Relaxed structures: I41/amd Sn(110) on Pm-3m Ni3Ge(110)

4 cells of Sn(110) on 3 of Ni3Ge(110), with [001] along [1-11]; the film is strained by +4.5% and −4.2% in the plane and −0.3% along its normal. The learned potential PET-MAD placed the film on the substrate, for up to three pairs of terminations. DFT then relaxed up to 6 Å on each side of the interface, with the rest of the substrate held and the rest of the film rigid, and the same atoms of each slab alone.

The interface (Ge15Ni45Sn24), relaxed in r2SCAN+rVV10:
84
Lattice="3.5231 4.9824 0 -7.0462 4.9824 0 0 0 38.4" pbc="T T F"
Ge -3.523 2.494 7.542
Ge 0 2.494 7.542
Ge -3.523 7.477 7.542
Ni 0.001 0.003 7.56
Ni -3.522 4.985 7.56
Ni 0.001 4.985 7.56
Ni -1.762 1.26 8.667
Ni -1.762 3.729 8.668
Ni 1.761 3.729 8.668
Ni -5.285 6.242 8.667
Ni -1.762 6.242 8.667
Ni -1.762 8.711 8.668
Ge 0.001 0.001 9.961
Ni -3.523 2.493 9.97
Ni 0 2.493 9.97
Ge -3.522 4.983 9.961
Ge 0.001 4.983 9.961
Ni -3.523 7.475 9.97
Ni -5.285 3.738 11.187
Ni -1.762 3.738 11.187
Ni 1.761 3.738 11.187
Ni -5.285 6.227 11.187
Ni -1.762 6.227 11.187
Ni 1.761 6.227 11.187
Ni 0 0 12.433
Ge -3.523 2.491 12.433
Ge 0 2.491 12.433
Ni -3.523 4.982 12.433
Ni 0 4.982 12.433
Ge -3.523 7.474 12.433
Ni -1.762 1.248 13.66
Ni -1.766 3.737 13.679
Ni 1.759 3.744 13.672
Ni -5.285 6.221 13.668
Ni -1.759 6.227 13.677
Ni -1.762 8.717 13.666
Ni 0.002 2.486 14.9
Ge -3.514 4.972 14.923
Ge -0.013 4.987 14.921
Ge 3.521 4.979 14.938
Ni -3.53 7.475 14.898
Ni -0.003 7.471 14.933
Ni 1.755 6.228 16.126
Ni -1.761 8.705 16.14
Ni -1.756 3.716 16.176
Ni 1.745 3.744 16.163
Ni -5.277 6.209 16.154
Ni -1.774 6.237 16.172
Ge -3.563 7.48 17.342
Ge 0.037 2.482 17.352
Ni -3.521 4.934 17.397
Ni -0.013 5.031 17.395
Ni 3.519 4.976 17.431
Ge -3.528 2.496 17.527
Ni -1.714 1.256 18.571
Ni -1.811 8.723 18.603
Ni -1.665 3.74 18.682
Ni 1.696 3.748 18.691
Ni -5.236 6.232 18.673
Ni -1.873 6.231 18.673
Sn -3.59 4.725 20.092
Sn 0.061 5.282 20.079
Sn -0.056 2.168 20.249
Sn -3.502 7.799 20.232
Sn -2.596 3.986 22.765
Sn -0.527 6.281 22.792
Sn 0.532 1.015 22.875
Sn -4.315 8.241 22.98
Sn 0.872 4.736 24.823
Sn -4.15 5.44 24.768
Sn -1.067 2.39 24.872
Sn -2.131 7.754 24.907
Sn -3.257 2.805 26.927
Sn -1.496 5.296 26.927
Sn -5.899 6.542 26.927
Sn -4.138 9.033 26.927
Sn -0.179 3.414 29.055
Sn -4.583 4.659 29.055
Sn 1.582 5.905 29.055
Sn -2.821 7.151 29.055
Sn -2.374 4.062 30.995
Sn -6.778 5.308 30.995
Sn -0.612 6.554 30.995
Sn -5.016 7.799 30.995

The strained slab of I41/amd Sn(110) alone (Sn24), relaxed in r2SCAN+rVV10:
24
Lattice="3.5231 4.9824 0 -7.0462 4.9824 0 0 0 24" pbc="T T F"
Sn -1.679 1.502 6.762
Sn 0.102 3.981 6.798
Sn -4.303 5.248 6.805
Sn -2.551 7.741 6.771
Sn -0.623 6.418 8.646
Sn -2.37 3.913 8.659
Sn -6.783 5.202 8.651
Sn -4.991 7.673 8.657
Sn -0.916 2.757 11.046
Sn -5.306 4.04 11.043
Sn 0.843 5.249 11.044
Sn -3.539 6.53 11.056
Sn 1.135 1.622 13.035
Sn -3.269 2.868 13.035
Sn 2.897 4.114 13.035
Sn -1.507 5.359 13.035
Sn -0.191 3.477 15.164
Sn -4.595 4.723 15.164
Sn 1.571 5.968 15.164
Sn -2.833 7.214 15.164
Sn 0.257 0.389 17.103
Sn 2.018 2.88 17.103
Sn -2.385 4.125 17.103
Sn -0.624 6.617 17.103

The interface (Ge15Ni45Sn24), relaxed in r2SCAN+rVV10:
84
Lattice="3.5231 4.9824 0 -7.0462 4.9824 0 0 0 38.4" pbc="T T F"
Ni -1.761 1.265 7.535
Ni -1.76 3.726 7.534
Ni 1.763 3.726 7.534
Ni -5.285 6.247 7.535
Ni -1.761 6.247 7.535
Ni -1.76 8.709 7.534
Ge 0.001 0.003 8.542
Ge -3.522 4.985 8.542
Ge 0.001 4.985 8.542
Ni -3.522 2.495 8.663
Ni 0.001 2.495 8.663
Ni -3.522 7.477 8.663
Ni -5.284 3.744 9.91
Ni -1.761 3.744 9.91
Ni 1.762 3.744 9.91
Ni -5.284 6.226 9.91
Ni -1.761 6.226 9.91
Ni 1.762 6.226 9.91
Ni 0 0.001 11.101
Ge -3.522 2.493 11.123
Ge 0.001 2.493 11.123
Ni -3.523 4.984 11.101
Ni 0 4.984 11.101
Ge -3.522 7.475 11.123
Ni -1.762 1.246 12.36
Ni -5.285 3.737 12.36
Ni -1.762 3.737 12.36
Ni 1.762 3.737 12.36
Ni -5.285 6.228 12.36
Ni -1.762 6.228 12.36
Ni 0.005 2.494 13.611
Ge -7.042 4.98 13.572
Ge -3.526 4.981 13.575
Ge 0.003 4.984 13.568
Ni -3.524 7.473 13.62
Ni 0 7.471 13.616
Ni -1.748 1.242 14.848
Ni -1.751 3.74 14.842
Ni -5.285 6.227 14.85
Ni 1.765 3.741 14.859
Ni -1.766 6.225 14.86
Ni -1.767 8.71 14.866
Ge -3.527 2.496 16.072
Ge 0.013 2.498 16.081
Ni -7.026 4.971 16.076
Ni -3.533 4.971 16.061
Ni 0.006 5.003 16.068
Ge -3.532 7.471 16.111
Ni -1.72 1.251 17.329
Ni -1.756 3.746 17.339
Ni 1.78 3.737 17.367
Ni -5.259 6.238 17.368
Ni -1.823 6.249 17.386
Ni -1.788 8.696 17.422
Ge -3.512 4.931 18.444
Ge -0.06 5.024 18.434
Ge 0.026 0.041 18.48
Ni 0.004 2.526 18.628
Ni 0.078 7.41 18.574
Ni -3.618 7.465 18.853
Sn 1.572 3.594 20.311
Sn -1.622 8.026 20.291
Sn -1.667 1.815 20.381
Sn -3.955 5.87 21.024
Sn -1.66 4.681 22.514
Sn 0.537 0.877 22.651
Sn -0.108 7.244 22.82
Sn -4.61 8.338 23.204
Sn -2.923 6.414 24.745
Sn -0.371 3.001 24.768
Sn -4.966 4.187 24.781
Sn 1.331 5.567 24.916
Sn -2.64 3.512 26.895
Sn -0.878 6.003 26.895
Sn -5.282 7.249 26.895
Sn -3.521 9.74 26.895
Sn -1.323 1.629 29.024
Sn 0.438 4.121 29.024
Sn -3.966 5.366 29.024
Sn -2.204 7.857 29.024
Sn -1.757 4.769 30.963
Sn -6.16 6.015 30.963
Sn 0.005 7.26 30.963
Sn -4.399 8.506 30.963
